Relaxed structures from a DFT study of AlBr2 adsorbed on Mo(110)

They can include metastable forms and reference structures, such as a clean host or a free molecule. Learned potentials proposed many of the starting structures, and made any amorphous part.

A slab (AlBr2Mo64), relaxed in rev-vdW-DF2 with the first 32 atoms held:
67
Lattice="10.9074 0 0 -3.6358 10.2836 0 0 0 25" pbc="T T F"
Mo 0 0 6
Mo 2.727 0 6
Mo 5.454 0 6
Mo 8.181 0 6
Mo -0.909 2.571 6
Mo 1.818 2.571 6
Mo 4.545 2.571 6
Mo 7.272 2.571 6
Mo -1.818 5.142 6
Mo 0.909 5.142 6
Mo 3.636 5.142 6
Mo 6.363 5.142 6
Mo -2.727 7.713 6
Mo 0 7.713 6
Mo 2.727 7.713 6
Mo 5.454 7.713 6
Mo 0.909 1.285 8.226
Mo 3.636 1.285 8.226
Mo 6.363 1.285 8.226
Mo 9.089 1.285 8.226
Mo 0 3.856 8.226
Mo 2.727 3.856 8.226
Mo 5.454 3.856 8.226
Mo 8.181 3.856 8.226
Mo -0.909 6.427 8.226
Mo 1.818 6.427 8.226
Mo 4.545 6.427 8.226
Mo 7.272 6.427 8.226
Mo -1.818 8.998 8.226
Mo 0.909 8.998 8.226
Mo 3.636 8.998 8.226
Mo 6.363 8.998 8.226
Mo 7.287 2.58 10.439
Mo 3.643 5.153 10.436
Mo -0.003 7.695 10.439
Mo 7.264 10.273 10.436
Mo 5.445 0.006 10.488
Mo 8.173 0.005 10.469
Mo 1.82 2.57 10.453
Mo 4.56 2.563 10.473
Mo 9.99 2.572 10.459
Mo -1.811 5.137 10.473
Mo 0.905 5.149 10.458
Mo 6.366 5.14 10.467
Mo -2.724 7.71 10.467
Mo 2.719 7.718 10.469
Mo 5.448 7.717 10.459
Mo -0.896 10.272 10.473
Mo 0.886 1.25 12.591
Mo 6.39 1.276 12.628
Mo 9.062 1.303 12.613
Mo 2.753 3.89 12.591
Mo 5.471 3.854 12.597
Mo 8.188 3.854 12.606
Mo -0.905 6.42 12.605
Mo 1.793 6.447 12.613
Mo 4.536 6.418 12.598
Mo 7.265 6.432 12.598
Mo 3.713 8.944 12.618
Mo -1.81 8.983 12.597
Mo 0.926 8.975 12.629
Mo 6.369 9.009 12.598
Mo 3.537 1.355 12.717
Mo 0.014 3.847 12.655
Br 4.968 0.344 14.707
Al 1.74 2.627 14.664
Br 1.789 2.591 16.937

A slab (AlBr2Mo64), relaxed in rev-vdW-DF2 with the first 32 atoms held:
67
Lattice="10.9074 0 0 -3.6358 10.2836 0 0 0 25" pbc="T T F"
Mo 0 0 6
Mo 2.727 0 6
Mo 5.454 0 6
Mo 8.181 0 6
Mo -0.909 2.571 6
Mo 1.818 2.571 6
Mo 4.545 2.571 6
Mo 7.272 2.571 6
Mo -1.818 5.142 6
Mo 0.909 5.142 6
Mo 3.636 5.142 6
Mo 6.363 5.142 6
Mo -2.727 7.713 6
Mo 0 7.713 6
Mo 2.727 7.713 6
Mo 5.454 7.713 6
Mo 0.909 1.285 8.226
Mo 3.636 1.285 8.226
Mo 6.363 1.285 8.226
Mo 9.089 1.285 8.226
Mo 0 3.856 8.226
Mo 2.727 3.856 8.226
Mo 5.454 3.856 8.226
Mo 8.181 3.856 8.226
Mo -0.909 6.427 8.226
Mo 1.818 6.427 8.226
Mo 4.545 6.427 8.226
Mo 7.272 6.427 8.226
Mo -1.818 8.998 8.226
Mo 0.909 8.998 8.226
Mo 3.636 8.998 8.226
Mo 6.363 8.998 8.226
Mo 0 0.007 10.441
Mo 5.472 0.009 10.43
Mo 1.828 2.579 10.444
Mo 3.612 5.141 10.448
Mo 9.083 5.125 10.424
Mo -0.907 2.584 10.453
Mo 4.551 2.569 10.469
Mo 7.282 2.565 10.458
Mo 0.896 5.15 10.473
Mo 6.359 5.143 10.481
Mo -2.727 7.713 10.49
Mo -0.013 7.718 10.478
Mo 2.72 7.713 10.47
Mo 5.456 7.708 10.469
Mo -0.893 10.272 10.474
Mo 4.549 10.277 10.47
Mo 0.955 1.339 12.573
Mo 3.68 1.284 12.594
Mo 6.363 1.286 12.62
Mo 9.075 1.267 12.65
Mo 5.45 3.838 12.579
Mo 8.187 3.832 12.608
Mo -0.03 3.887 12.606
Mo 2.72 3.855 12.597
Mo 7.363 6.331 12.627
Mo -0.909 6.416 12.635
Mo 1.912 6.379 12.629
Mo 4.493 6.461 12.636
Mo 0.918 8.986 12.636
Mo 3.537 9.05 12.604
Mo 6.336 8.961 12.684
Mo -1.906 9.085 12.698
Al 10.814 0.255 14.608
Br 5.986 7.137 14.722
Br -0.481 8.045 14.72

A slab (AlBr2Mo64), relaxed in rev-vdW-DF2 with the first 32 atoms held:
67
Lattice="10.9074 0 0 -3.6358 10.2836 0 0 0 25" pbc="T T F"
Mo 0 0 6
Mo 2.727 0 6
Mo 5.454 0 6
Mo 8.181 0 6
Mo -0.909 2.571 6
Mo 1.818 2.571 6
Mo 4.545 2.571 6
Mo 7.272 2.571 6
Mo -1.818 5.142 6
Mo 0.909 5.142 6
Mo 3.636 5.142 6
Mo 6.363 5.142 6
Mo -2.727 7.713 6
Mo 0 7.713 6
Mo 2.727 7.713 6
Mo 5.454 7.713 6
Mo 0.909 1.285 8.226
Mo 3.636 1.285 8.226
Mo 6.363 1.285 8.226
Mo 9.089 1.285 8.226
Mo 0 3.856 8.226
Mo 2.727 3.856 8.226
Mo 5.454 3.856 8.226
Mo 8.181 3.856 8.226
Mo -0.909 6.427 8.226
Mo 1.818 6.427 8.226
Mo 4.545 6.427 8.226
Mo 7.272 6.427 8.226
Mo -1.818 8.998 8.226
Mo 0.909 8.998 8.226
Mo 3.636 8.998 8.226
Mo 6.363 8.998 8.226
Mo 3.652 5.165 10.426
Mo 7.256 10.262 10.427
Mo 2.73 0.001 10.467
Mo 5.441 0.009 10.48
Mo 8.177 0.004 10.465
Mo -0.91 2.574 10.467
Mo 1.818 2.571 10.459
Mo 4.545 2.568 10.467
Mo 7.271 2.571 10.465
Mo -1.805 5.132 10.481
Mo 0.906 5.141 10.467
Mo 6.367 5.137 10.465
Mo -2.722 7.711 10.466
Mo 0 7.713 10.465
Mo 2.721 7.715 10.465
Mo 5.454 7.713 10.458
Mo 0.865 1.224 12.527
Mo 2.771 3.919 12.526
Mo 6.366 1.292 12.598
Mo 9.077 1.288 12.611
Mo 8.176 3.849 12.599
Mo 5.467 3.853 12.612
Mo -0.903 6.433 12.598
Mo 1.811 6.438 12.612
Mo 4.543 6.424 12.585
Mo 7.258 6.437 12.607
Mo -1.811 8.987 12.611
Mo 0.904 8.991 12.599
Mo 3.649 8.989 12.607
Mo 6.365 9.002 12.586
Mo 3.645 1.278 12.729
Mo -0.011 3.862 12.73
Al 1.825 2.576 14.591
Br 0.065 3.798 15.65
Br 3.563 1.324 15.651

A slab (AlBr2Mo64), relaxed in rev-vdW-DF2 with the first 32 atoms held:
67
Lattice="10.9074 0 0 -3.6358 10.2836 0 0 0 25" pbc="T T F"
Mo 0 0 6
Mo 2.727 0 6
Mo 5.454 0 6
Mo 8.181 0 6
Mo -0.909 2.571 6
Mo 1.818 2.571 6
Mo 4.545 2.571 6
Mo 7.272 2.571 6
Mo -1.818 5.142 6
Mo 0.909 5.142 6
Mo 3.636 5.142 6
Mo 6.363 5.142 6
Mo -2.727 7.713 6
Mo 0 7.713 6
Mo 2.727 7.713 6
Mo 5.454 7.713 6
Mo 0.909 1.285 8.226
Mo 3.636 1.285 8.226
Mo 6.363 1.285 8.226
Mo 9.089 1.285 8.226
Mo 0 3.856 8.226
Mo 2.727 3.856 8.226
Mo 5.454 3.856 8.226
Mo 8.181 3.856 8.226
Mo -0.909 6.427 8.226
Mo 1.818 6.427 8.226
Mo 4.545 6.427 8.226
Mo 7.272 6.427 8.226
Mo -1.818 8.998 8.226
Mo 0.909 8.998 8.226
Mo 3.636 8.998 8.226
Mo 6.363 8.998 8.226
Mo 0.013 0.011 10.438
Mo 3.624 5.13 10.435
Mo 5.451 7.71 10.447
Mo 5.464 0.011 10.454
Mo 8.176 0.007 10.463
Mo 1.819 2.572 10.456
Mo 4.549 2.568 10.464
Mo 7.273 2.571 10.464
Mo 9.995 2.575 10.469
Mo 0.898 5.147 10.478
Mo 6.368 5.136 10.461
Mo 9.068 5.14 10.457
Mo -2.717 7.707 10.462
Mo 0.002 7.711 10.478
Mo 2.71 7.718 10.477
Mo -0.899 10.28 10.467
Mo 0.906 1.283 12.594
Mo 3.634 1.274 12.607
Mo 6.363 1.285 12.607
Mo 9.063 1.302 12.614
Mo 0.011 3.831 12.595
Mo 5.473 3.849 12.603
Mo 2.72 3.858 12.599
Mo 8.179 3.861 12.607
Mo -0.959 6.45 12.632
Mo 1.884 6.372 12.641
Mo 4.522 6.396 12.582
Mo -1.867 9.024 12.618
Mo 0.881 9.033 12.632
Mo 3.67 9.006 12.641
Mo 6.379 9.028 12.586
Mo 7.272 6.442 12.66
Br 0.556 7.34 14.702
Al 5.457 7.701 14.656
Br 5.399 7.743 16.928
